Relaxed structures: P3121 AlPO4(0001) on R-3m Sr3V2O8(0001)

4 cells of AlPO4(0001) on 3 of Sr3V2O8(0001), with [2-1-10] along [10-10]; the film is strained by −1.2% and −1.2% in the plane and +0.3% along its normal. The learned potential PET-MAD placed the film on the substrate, for up to three pairs of terminations. DFT then relaxed up to 6 Å on each side of the interface, with the rest of the substrate held and the rest of the film rigid, and the same atoms of each slab alone.

The interface (24 Al, 168 O, 24 P, 27 Sr and 18 V atoms), relaxed in r2SCAN+rVV10:
261
Lattice="0 9.6626 0 -8.3681 -4.8313 0 0 0 56" pbc="T T F"
Sr -5.675 0.011 7.541
Sr -0.097 0.011 7.541
Sr -2.886 4.842 7.541
O -3.163 0.122 7.783
O -5.952 4.954 7.783
O -0.373 4.954 7.783
O -6.923 2.178 7.97
O -1.344 2.178 7.97
O -4.133 7.01 7.97
O -6.857 -2.105 8.171
O -4.067 2.726 8.171
O -1.278 7.558 8.171
V -5.629 -3.225 8.554
V -2.84 1.606 8.554
V -0.05 6.438 8.554
O -5.387 -0.157 9.821
O -8.177 4.674 9.821
O -2.598 4.674 9.821
Sr -2.954 -1.417 9.959
Sr -5.744 3.414 9.959
Sr -0.165 3.414 9.959
O -8.273 1.289 10.227
O -2.694 1.289 10.227
O -5.483 6.12 10.227
V -5.585 0.002 11.499
V -0.006 0.002 11.499
V -2.795 4.833 11.499
O -6.971 -0.84 12.031
O -5.649 1.635 11.994
O -0.07 1.635 11.994
O -4.181 3.991 12.031
O -2.86 6.466 11.994
O -1.392 8.823 12.031
O -4.212 -0.753 12.166
O -7.001 4.078 12.166
O -1.423 4.078 12.166
Sr -5.579 -3.221 12.639
Sr -2.789 1.61 12.639
Sr 0 6.442 12.639
Sr -2.789 -1.61 14.059
Sr -5.579 3.221 14.059
Sr 0 3.221 14.059
O -6.973 -4.026 14.657
O -5.579 -1.611 14.657
O -6.974 0.806 14.657
O -4.183 0.806 14.657
O -1.395 0.806 14.657
O -2.789 3.22 14.657
O -4.185 5.637 14.657
O -1.394 5.637 14.657
O 0 8.051 14.657
V -5.579 0 15.242
V 0 0 15.242
V -2.789 4.831 15.242
O -2.789 -1.61 16.469
O -5.579 3.221 16.469
O 0 3.221 16.469
Sr -5.579 -3.221 16.705
Sr -2.789 1.61 16.705
Sr 0 6.442 16.705
O -5.579 0 16.941
O 0 0 16.941
O -2.789 4.831 16.941
V -2.789 -1.61 18.168
V -5.579 3.221 18.168
V 0 3.221 18.168
O -6.973 -2.416 18.752
O -4.185 -2.416 18.752
O -2.789 0.001 18.752
O -6.974 2.415 18.752
O -4.183 2.415 18.752
O -1.395 2.415 18.752
O -5.579 4.832 18.752
O 0 4.832 18.752
O -1.394 7.247 18.752
Sr -5.579 0 19.351
Sr 0 0 19.351
Sr -2.789 4.831 19.351
Sr -5.579 -3.221 20.771
Sr -2.789 1.61 20.771
Sr 0 6.442 20.771
O -4.101 -0.817 21.328
O -0.168 1.625 21.27
O -1.302 8.714 21.343
O -6.904 -1.005 21.358
O -5.577 1.648 21.351
O -4.177 4.041 21.355
O -2.798 6.401 21.369
O -6.921 4.146 21.478
O -1.402 4.072 21.466
V -5.552 3.248 21.993
V -0.022 3.187 21.965
V -2.736 8.003 21.951
O -7.87 1.053 23.001
Sr -5.493 -0.047 23.229
O -2.952 1.228 23.169
Sr -0.175 0.212 23.343
O -5.236 -2.88 23.406
Sr -2.982 4.856 23.453
O -0.02 2.906 23.629
O -2.647 7.951 23.636
O -5.385 3.28 23.672
V -8.114 1.43 24.611
O -8.24 3.102 24.839
V -2.928 1.401 24.861
V -5.729 -2.965 25.018
O -1.19 5.54 25.139
O -6.845 5.489 25.163
O -3.051 3.028 25.271
O -1.446 0.832 25.414
O -6.63 1.003 25.406
O -6.321 -1.443 25.639
O -4.15 0.353 25.583
O -4.377 6.308 26.107
Sr -1.994 7.88 26.069
Sr -6.054 3.357 26.214
Sr -0.688 3.237 26.298
Al -5.588 -0.039 26.547
O -8.288 2.041 27.564
O -4.707 -1.201 27.727
O -6.662 -3.23 27.824
O -2.342 4.213 27.781
Al -4.93 6.336 27.834
O -6.041 1.051 27.915
O -4.761 4.58 28.227
O -2.223 -1.07 28.296
O -0.738 1.891 28.261
P -7.43 1.347 28.583
P -7.832 -3.431 28.845
P -3.594 -1.148 28.83
P -3.421 3.923 28.754
O -3.754 2.443 29.042
O -7.977 -0.026 29.069
O -7.885 4.74 29.185
O -3.935 6.99 29.292
O -7.171 2.19 29.856
O -3.84 -0.193 29.97
O -7.39 -2.642 30.101
O -3.133 4.533 30.152
Al -7.677 -0.984 30.529
Al -3.554 1.475 30.494
Al -7.532 3.749 30.557
Al -3.364 6.108 30.767
O -6.255 -0.367 31.305
O -2.088 1.973 31.308
O -6.124 4.489 31.271
O -1.959 6.954 31.25
O -4.668 1.49 31.842
O -0.517 3.853 31.785
O -0.364 8.688 31.859
O -4.59 6.32 31.956
P -5.749 0.562 32.397
P -1.587 2.942 32.382
P -5.731 5.408 32.421
P -1.514 7.848 32.415
O -6.867 -3.361 32.9
O -2.683 -0.945 32.9
O -6.867 1.471 32.9
O -2.683 3.886 32.9
O -5.254 -0.29 33.577
O -1.07 2.126 33.577
O -5.254 4.542 33.577
O -1.07 6.957 33.577
Al -7.971 -3.334 34.248
Al -3.787 -0.919 34.248
Al -7.971 1.497 34.248
Al -3.787 3.913 34.248
O -8.195 -0.089 34.915
O -4.011 2.327 34.915
O -8.195 4.742 34.915
O -4.011 7.158 34.915
O -7.385 -2.348 35.564
O -3.201 0.068 35.564
O -7.385 2.483 35.564
O -3.201 4.899 35.564
P -7.618 -0.922 36.06
P -3.434 1.494 36.06
P -7.618 3.91 36.06
P -3.434 6.325 36.06
O -6.28 -0.361 36.537
O -2.096 2.055 36.537
O -6.28 4.471 36.537
O -2.096 6.886 36.537
O -4.424 1.534 37.224
O -0.239 3.949 37.224
O -4.424 6.365 37.224
O -0.239 8.78 37.224
Al -5.707 0.579 37.888
Al -1.523 2.994 37.888
Al -5.707 5.41 37.888
Al -1.523 7.826 37.888
O -6.968 -3.263 38.555
O -2.784 -0.848 38.555
O -6.968 1.568 38.555
O -2.784 3.983 38.555
O -5.147 -0.421 39.205
O -0.963 1.995 39.205
O -5.147 4.41 39.205
O -0.963 6.826 39.205
P -7.978 -3.347 39.699
P -3.794 -0.932 39.699
P -7.978 1.484 39.699
P -3.794 3.9 39.699
O -8.161 0.044 40.175
O -3.977 2.46 40.175
O -8.161 4.876 40.175
O -3.977 7.291 40.175
O -7.448 -2.513 40.864
O -3.264 -0.097 40.864
O -7.448 2.319 40.864
O -3.264 4.734 40.864
Al -7.635 -0.922 41.526
Al -3.451 1.493 41.526
Al -7.635 3.909 41.526
Al -3.451 6.325 41.526
O -6.151 -0.319 42.19
O -1.967 2.096 42.19
O -6.151 4.512 42.19
O -1.967 6.928 42.19
O -4.595 1.507 42.845
O -0.411 3.923 42.845
O -4.595 6.339 42.845
O -0.411 8.754 42.845
P -5.679 0.562 43.344
P -5.679 5.393 43.344
P -1.5 2.971 43.364
P -1.5 7.802 43.364
O -6.831 -3.436 43.879
O -6.831 1.395 43.879
O -2.622 -1.022 43.978
O -2.622 3.81 43.978
O -5.167 -0.329 44.464
O -0.98 2.055 44.469
O -5.167 4.502 44.464
O -0.98 6.886 44.469
Al -7.912 -3.385 45.229
Al -7.912 1.447 45.229
Al -3.795 -0.918 45.308
Al -3.795 3.914 45.308
O -8.32 -0.148 45.944
O -8.32 4.683 45.944
O -4.038 2.314 45.985
O -4.038 7.145 45.985
O -7.268 -2.356 46.463
O -2.791 0.152 46.504
O -7.268 2.475 46.463
O -2.791 4.984 46.504
P -7.226 -0.923 47.014
P -7.226 3.908 47.014
Al -1.313 -0.741 47.112
O -5.913 -0.283 47.07
P -3.217 1.673 47.127
O -1.845 2.43 47.078
Al -1.313 4.09 47.112
O -5.913 4.548 47.07
P -3.217 6.504 47.127
O -1.845 7.261 47.078
O -8.256 -0.815 48.178
O -8.256 4.016 48.178
O -3.773 1.485 48.453
O -3.773 6.316 48.453

The strained slab of P3121 AlPO4(0001) alone (24 Al, 96 O and 24 P atoms), relaxed in r2SCAN+rVV10:
144
Lattice="0 9.6626 0 -8.3681 -4.8313 0 0 0 34.56" pbc="T T F"
O -3.448 -0.923 6.715
O -3.448 3.908 6.715
O -7.34 -3.222 6.988
O -7.341 1.609 6.987
P -4.019 -0.751 8.034
P -4.018 4.08 8.034
Al -5.924 -3.169 8.056
O -5.396 0 8.087
P -0.005 1.483 8.149
Al -5.924 1.662 8.056
O -1.318 2.121 8.107
O -5.396 4.831 8.087
P -0.005 6.314 8.149
O -1.318 6.953 8.107
O -4.444 -2.281 8.645
O -4.445 2.551 8.646
O -8.321 -4.788 8.683
O -8.321 0.043 8.683
O -7.281 -2.582 9.234
O -3.208 -0.123 9.192
O -7.281 2.25 9.234
O -3.208 4.709 9.192
Al -7.705 -0.984 9.931
Al -3.453 1.482 9.858
Al -7.705 3.848 9.931
Al -3.453 6.313 9.858
O -6.27 -0.4 10.71
O -2.081 2.043 10.714
O -6.27 4.431 10.71
O -2.081 6.874 10.714
O -4.658 1.4 11.157
O -0.456 3.825 11.249
O -4.658 6.232 11.156
O -0.456 8.657 11.249
P -5.758 0.548 11.791
P -1.578 2.969 11.811
P -5.758 5.379 11.791
P -1.578 7.801 11.811
O -6.87 -3.356 12.302
O -2.686 -0.941 12.302
O -6.87 1.475 12.302
O -2.686 3.891 12.302
O -5.258 -0.286 12.978
O -1.073 2.13 12.978
O -5.258 4.546 12.978
O -1.073 6.961 12.978
Al -7.974 -3.33 13.65
Al -3.79 -0.914 13.65
Al -7.974 1.501 13.65
Al -3.79 3.917 13.65
O -8.199 -0.085 14.317
O -4.015 2.331 14.317
O -8.199 4.747 14.317
O -4.015 7.162 14.317
O -7.388 -2.344 14.965
O -3.204 0.072 14.965
O -7.388 2.488 14.965
O -3.204 4.903 14.965
P -7.621 -0.917 15.461
P -3.437 1.498 15.461
P -7.621 3.914 15.461
P -3.437 6.329 15.461
O -6.284 -0.356 15.938
O -2.099 2.059 15.938
O -6.284 4.475 15.938
O -2.099 6.891 15.938
O -4.427 1.538 16.625
O -0.242 3.954 16.625
O -4.427 6.369 16.625
O -0.242 8.785 16.625
Al -5.71 0.583 17.289
Al -1.526 2.999 17.289
Al -5.71 5.414 17.289
Al -1.526 7.83 17.289
O -6.971 -3.259 17.956
O -2.787 -0.844 17.956
O -6.971 1.572 17.956
O -2.787 3.988 17.956
O -5.15 -0.417 18.607
O -0.966 1.999 18.607
O -5.15 4.415 18.607
O -0.966 6.83 18.607
P -7.981 -3.343 19.1
P -3.797 -0.927 19.1
P -7.981 1.488 19.1
P -3.797 3.904 19.1
O -8.164 0.049 19.576
O -3.98 2.464 19.576
O -8.164 4.88 19.576
O -3.98 7.296 19.576
O -7.451 -2.508 20.265
O -3.267 -0.093 20.265
O -7.451 2.323 20.265
O -3.267 4.739 20.265
Al -7.638 -0.918 20.927
Al -3.454 1.498 20.927
Al -7.638 3.913 20.927
Al -3.454 6.329 20.927
O -6.154 -0.315 21.592
O -1.97 2.101 21.592
O -6.154 4.516 21.592
O -1.97 6.932 21.592
O -4.598 1.512 22.246
O -0.414 3.927 22.246
O -4.598 6.343 22.246
O -0.414 8.759 22.246
P -5.682 0.566 22.745
P -5.682 5.397 22.745
P -1.503 2.975 22.766
P -1.503 7.806 22.766
O -6.834 -3.432 23.28
O -6.834 1.399 23.28
O -2.625 -1.017 23.379
O -2.625 3.814 23.379
O -5.17 -0.325 23.866
O -0.983 2.059 23.87
O -5.17 4.507 23.866
O -0.983 6.891 23.87
Al -7.915 -3.38 24.631
Al -7.915 1.451 24.631
Al -3.799 -0.913 24.709
Al -3.799 3.918 24.709
O -8.323 -0.144 25.345
O -8.323 4.688 25.345
O -4.042 2.318 25.387
O -4.042 7.149 25.387
O -7.271 -2.352 25.864
O -2.794 0.157 25.905
O -7.271 2.48 25.864
O -2.794 4.988 25.905
P -7.229 -0.919 26.415
P -7.229 3.912 26.415
Al -1.316 -0.737 26.514
O -5.917 -0.279 26.471
P -3.22 1.677 26.528
O -1.848 2.434 26.479
Al -1.316 4.095 26.514
O -5.917 4.552 26.471
P -3.22 6.508 26.528
O -1.848 7.265 26.479
O -8.259 -0.811 27.58
O -8.259 4.02 27.58
O -3.776 1.49 27.854
O -3.776 6.321 27.854
